Relaxed structures from a DFT study of these cases:
- a regular Si-Si bond near the interface of SiO2 on Si(001) (model 2)
- a regular Si-Si bond with added H and NH2 near the interface of SiO2 on Si(001) (model 2)

They can include metastable forms and reference structures, such as a clean host or a free molecule. Learned potentials proposed many of the starting structures, and made any amorphous part.

A periodic cell (H9NO84Si167), relaxed in HSE06:
261
Lattice="12.1738 0 0 0 12.1738 0 0.0833 -0.0539 29.9199" pbc="T T T"
H 12.086 8.152 0.073
Si 9.04 6.936 0.226
Si 7.03 10.745 0.551
Si 4.102 5.241 0.681
O 7.825 7.917 0.683
Si 0.925 0.404 0.845
O 8.586 5.561 0.945
H 3.526 1.223 1.126
Si 10.053 3.005 1.121
O 3.861 6.785 1.085
Si 11.132 7.741 1.114
Si 4.912 1.751 1.233
Si 0.011 4.096 1.247
O 2.031 11.419 1.171
Si 10.902 11.637 1.283
O 2.965 9.085 1.904
Si 7.298 8.835 1.952
Si 6.14 0.042 2.225
Si 1.117 2.329 2.317
Si 8.72 4.583 2.251
Si 4.728 3.745 2.381
Si 3.523 7.64 2.432
Si 9.906 1.141 2.501
Si 12.029 6.061 2.489
Si 10.973 9.644 2.481
Si 2.498 10.549 2.471
Si 6.724 4.257 3.549
Si 5.571 7.992 3.519
Si 9.011 9.179 3.632
Si 4.341 11.481 3.622
Si 7.913 0.65 3.652
Si 2.946 2.99 3.688
Si 1.776 6.662 3.716
Si 10.251 5.447 3.84
Si 0.617 10.206 3.839
Si 11.631 1.803 3.889
Si 6.106 6.109 4.903
Si 3.659 1.145 4.981
Si 7.285 2.463 5.006
Si 4.918 9.7 5.026
Si 8.469 10.981 5.028
Si 2.368 4.818 5.056
Si 9.61 7.339 5.053
Si 0.026 12.091 5.133
Si 10.947 3.641 5.17
Si 1.196 8.411 5.175
Si 4.265 5.456 6.313
Si 1.871 0.543 6.418
Si 5.462 1.809 6.36
Si 9.089 3.015 6.437
Si 7.83 6.683 6.409
Si 11.474 7.868 6.434
Si 3.078 9.071 6.403
Si 6.683 10.341 6.412
Si 10.313 11.524 6.406
Si 0.594 4.25 6.492
Si 6.073 -0.01 7.744
Si 4.844 3.634 7.725
Si 3.647 7.246 7.744
Si 9.721 1.174 7.769
Si 1.222 2.373 7.774
Si 8.472 4.853 7.77
Si 12.113 6.068 7.816
Si 7.246 8.505 7.768
Si 10.906 9.708 7.775
Si 2.449 10.892 7.765
Si 7.905 0.557 9.11
Si 11.564 1.754 9.131
Si 3.027 3.01 9.128
Si 6.654 4.224 9.121
Si 1.798 6.692 9.12
Si 5.429 7.89 9.127
Si 9.08 9.086 9.112
Si 0.586 10.306 9.105
Si 4.256 11.541 9.102
Si 10.295 5.434 9.155
Si 3.626 1.153 10.482
Si 7.267 2.365 10.453
Si 10.924 3.58 10.473
Si 2.39 4.853 10.462
Si 6.056 6.071 10.467
Si 9.699 7.289 10.481
Si 1.177 8.511 10.499
Si 4.822 9.73 10.474
Si 8.501 10.904 10.476
Si 12.167 12.095 10.513
Si 5.454 1.743 11.825
Si 9.092 2.935 11.805
Si 0.562 4.245 11.825
Si 4.225 5.459 11.805
Si 7.878 6.695 11.822
Si 2.99 9.169 11.847
Si 6.652 10.343 11.805
Si 1.829 0.514 11.885
Si 11.51 7.899 11.859
Si 10.339 11.434 11.862
Si 1.222 2.403 13.126
Si 4.856 3.6 13.112
Si 8.48 4.808 13.077
Si 3.601 7.319 13.112
Si 9.671 1.073 13.16
Si 12.053 6.06 13.19
Si 7.297 8.569 13.159
Si 6.006 12.094 13.236
Si 10.947 9.658 13.345
Si 2.391 10.887 13.382
Si 11.559 1.7 14.38
Si 6.685 4.206 14.439
Si 1.758 6.724 14.42
Si 5.447 7.935 14.426
Si 3.068 2.991 14.472
Si 10.201 5.4 14.528
Si 7.847 0.477 14.566
Si 9.053 9.12 14.663
Si 4.258 11.48 14.742
Si 0.566 10.261 14.834
Si 10.912 3.481 15.692
Si 2.506 4.929 15.651
Si 6.162 6.118 15.681
Si 7.381 2.415 15.786
Si 9.126 7.065 15.847
Si 12.139 0.107 15.988
Si 3.662 1.262 15.962
Si 1.336 8.324 16.114
Si 4.966 9.568 16.069
Si 8.495 10.958 16.12
O 7.611 6.594 16.341
Si 0.554 4.354 16.822
Si 4.171 6.001 16.974
Si 9.317 2.54 17.139
H 9.829 7.305 17.107
Si 10.095 0.246 17.198
Si 5.587 1.981 17.167
O 11.782 5.686 17.151
Si 1.776 0.876 17.322
Si 3.402 8.284 17.29
Si 6.798 9.957 17.527
Si 0.3 7.001 17.81
O 5.395 3.343 18.04
O 6.104 0.859 18.215
H 2.153 11.912 18.196
Si 1.475 2.986 18.45
O 9.102 3.286 18.609
Si 4.295 4.375 18.626
O 11.332 7.659 18.725
N 1.464 6.187 18.789
O 2.959 3.499 18.903
O 3.173 8.611 18.913
O 10.331 10.048 18.907
H 2.344 6.596 19.032
Si 6.056 11.622 18.98
Si 10.612 11.592 19.306
Si 7.282 8.426 19.381
O 6.321 7.097 19.471
H 1.065 5.76 19.616
O 8.855 8.008 19.582
Si 10.361 8.59 19.575
O 4.565 11.472 19.604
O 0.57 3.038 19.798
O 12.15 11.793 19.823
O 4.831 4.961 20.038
Si 8.941 3.126 20.213
O 7.092 11.638 20.226
O 8.006 1.86 20.539
Si 3.076 8.434 20.531
Si 5.418 6.351 20.61
H 6.905 9.219 20.57
O 9.681 11.994 20.572
O 2.388 0.061 20.823
O 10.383 2.834 20.87
Si 8.204 0.328 21.001
O 8.279 4.408 20.956
O 4.146 7.296 20.992
O 1.557 8.097 20.993
O 11.066 8.76 21.016
Si 3.747 11.365 20.984
Si 0.81 -0.012 21.17
Si 11.955 2.798 21.173
O 3.432 9.812 21.259
O 0.261 1.38 21.77
O 11.865 6.463 21.793
Si 0.128 8.019 21.756
O 6.348 5.941 21.876
O 4.63 11.857 22.232
O 0.095 3.924 22.268
Si 7.37 4.738 22.268
O 0.656 11.031 22.285
H 8.054 0.172 22.448
O 6.594 3.388 22.728
Si 12.035 5.355 22.947
O 0.186 8.697 23.229
O 8.261 5.187 23.549
Si 0.078 10.279 23.575
Si 4.644 0.058 23.797
O 1.17 5.791 23.756
O 10.733 10.787 23.8
O 4.986 1.622 23.857
O 10.801 5.392 23.971
Si 6.157 2.678 24.117
O 3.192 11.93 24.433
Si 9.444 4.823 24.599
O 5.756 11.421 24.623
O 7.396 1.909 24.832
O 9.624 3.217 24.755
O 8.24 10.669 24.813
O 0.984 10.591 24.879
O 3.249 5.195 25.035
O 5.583 6.409 24.952
O 6.354 8.908 24.97
Si 9.76 11.129 25.044
O 5.564 3.812 25.086
O 9.706 0.571 25.236
Si 1.669 5.398 25.223
Si 6.756 10.417 25.369
Si 8.894 1.956 25.453
Si 4.764 5.13 25.505
Si 2.412 11.025 25.511
O 0.975 3.982 25.637
Si 6.048 7.634 25.893
O 3.299 9.734 25.906
O 9.189 5.495 26.054
O 1.306 6.615 26.23
O 10.354 10.211 26.232
O 2.906 2.476 26.602
O 7.367 7.251 26.739
Si 1.37 2.922 26.803
O 0.451 1.566 26.857
O 4.859 7.945 26.937
O 2.176 11.801 26.904
O 8.82 2.248 27.037
O 6.673 10.562 26.997
O 4.755 5.188 27.12
H 3.615 2.663 27.222
Si 8.274 6.033 27.278
Si 3.729 9.023 27.303
O 12.033 8.508 27.511
Si 1.105 7.437 27.613
Si 11.152 9.885 27.586
Si 0.919 0.243 27.701
O 7.31 4.817 27.769
O 2.435 8.308 27.948
O 12.043 11.206 27.878
O 5.422 2.931 28.095
O 1.12 3.711 28.173
Si 5.776 4.52 28.161
O 5.501 0.306 28.282
O 4.42 10.073 28.335
Si 5.835 10.883 28.374
O 9.286 0.163 28.52
Si 8.886 1.731 28.549
O 9.138 6.587 28.535
O 0.928 6.293 28.762
O 10.017 9.803 28.762
Si 5.862 1.686 29.05
O 1.273 0.747 29.2
O 7.455 1.835 29.283
Si 1.301 4.798 29.328
O 9.874 2.649 29.432
O 5.481 5.126 29.619
Si 9.398 11.098 29.595
O 2.869 4.718 29.78
